Relaxed structures from a DFT study of CH2 adsorbed on Al/Sc-terminated Al3Sc(111)

They can include metastable forms and reference structures, such as a clean host or a free molecule. Learned potentials proposed many of the starting structures, and made any amorphous part.

A slab (Al48CH2Sc16), relaxed in rev-vdW-DF2 with the first 32 atoms held:
67
Lattice="11.5808 0 0 -5.7904 10.0292 0 0 0 22.5" pbc="T T F"
Sc 0 0 6
Al 2.895 0 6
Sc 5.79 0 6
Al 8.686 0 6
Al -1.448 2.507 6
Al 1.448 2.507 6
Al 4.343 2.507 6
Al 7.238 2.507 6
Sc -2.895 5.015 6
Al 0 5.015 6
Sc 2.895 5.015 6
Al 5.79 5.015 6
Al -4.343 7.522 6
Al -1.448 7.522 6
Al 1.448 7.522 6
Al 4.343 7.522 6
Al 1.448 0.836 8.364
Al 4.343 0.836 8.364
Al 7.238 0.836 8.364
Al 10.133 0.836 8.364
Sc 0 3.343 8.364
Al 2.895 3.343 8.364
Sc 5.79 3.343 8.364
Al 8.686 3.343 8.364
Al -1.448 5.85 8.364
Al 1.448 5.85 8.364
Al 4.343 5.85 8.364
Al 7.238 5.85 8.364
Sc -2.895 8.358 8.364
Al 0 8.358 8.364
Sc 2.895 8.358 8.364
Al 5.79 8.358 8.364
Sc 8.69 1.665 10.7
Al 4.344 4.165 10.73
Sc 0.009 6.686 10.7
Sc 5.785 6.689 10.748
Al -4.331 9.199 10.73
Al -0.009 1.718 10.768
Sc 2.892 1.673 10.767
Al 5.793 1.697 10.764
Al -1.446 4.178 10.778
Al 1.403 4.163 10.768
Al 7.195 4.167 10.805
Al -2.906 6.729 10.805
Al 2.891 6.714 10.756
Al -1.468 9.178 10.764
Al 1.486 9.172 10.754
Al 4.317 9.184 10.755
Sc 0.005 0.006 13.039
Sc 2.893 5.008 13.039
Sc 0.018 10.018 13.043
Sc 8.627 5.048 13.13
Al 7.253 2.434 13.179
Al -1.377 7.546 13.18
Al 1.48 7.531 13.243
Al 4.301 7.547 13.162
Al 2.904 9.997 13.242
Al -1.431 2.525 13.255
Al 1.417 2.526 13.272
Al 4.381 2.52 13.267
Al 5.758 4.908 13.276
Al -0.007 4.992 13.256
Al -4.267 7.604 13.275
Al -2.887 9.991 13.266
C 7.106 5.927 14.508
H 7.904 5.465 15.147
H 6.393 6.338 15.241

A slab (Al48CH2Sc16), relaxed in rev-vdW-DF2 with the first 32 atoms held:
67
Lattice="11.5808 0 0 -5.7904 10.0292 0 0 0 22.5" pbc="T T F"
Sc 0 0 6
Al 2.895 0 6
Sc 5.79 0 6
Al 8.686 0 6
Al -1.448 2.507 6
Al 1.448 2.507 6
Al 4.343 2.507 6
Al 7.238 2.507 6
Sc -2.895 5.015 6
Al 0 5.015 6
Sc 2.895 5.015 6
Al 5.79 5.015 6
Al -4.343 7.522 6
Al -1.448 7.522 6
Al 1.448 7.522 6
Al 4.343 7.522 6
Al 1.448 0.836 8.364
Al 4.343 0.836 8.364
Al 7.238 0.836 8.364
Al 10.133 0.836 8.364
Sc 0 3.343 8.364
Al 2.895 3.343 8.364
Sc 5.79 3.343 8.364
Al 8.686 3.343 8.364
Al -1.448 5.85 8.364
Al 1.448 5.85 8.364
Al 4.343 5.85 8.364
Al 7.238 5.85 8.364
Sc -2.895 8.358 8.364
Al 0 8.358 8.364
Sc 2.895 8.358 8.364
Al 5.79 8.358 8.364
Al 5.799 1.692 10.745
Sc 8.692 1.678 10.724
Sc 5.78 6.686 10.716
Al 1.462 9.199 10.74
Al 0.007 1.701 10.774
Sc 2.901 1.657 10.757
Al -1.425 4.177 10.773
Al 1.414 4.161 10.778
Al 4.36 4.169 10.753
Al 7.195 4.15 10.77
Al -2.913 6.71 10.754
Sc -0.01 6.704 10.756
Al 2.893 6.714 10.756
Al -4.339 9.174 10.751
Al -1.501 9.167 10.755
Al 4.292 9.176 10.773
Al 4.396 2.59 13.132
Sc 2.898 5.019 13.057
Sc 8.67 5.002 13.051
Al 1.546 7.536 13.129
Sc -0.084 9.984 13.071
Sc 5.771 10.025 13.051
Al 5.79 5 13.248
Al -4.34 7.532 13.172
Al 2.816 0.054 13.281
Al -1.452 2.514 13.275
Al 1.413 2.513 13.284
Al 7.212 2.506 13.267
Al -0.023 4.974 13.275
Al -1.432 7.424 13.295
Al 4.335 7.529 13.258
Al 2.874 10.006 13.26
C -1.563 9.132 14.511
H -0.726 9.617 15.082
H -2.221 8.751 15.304
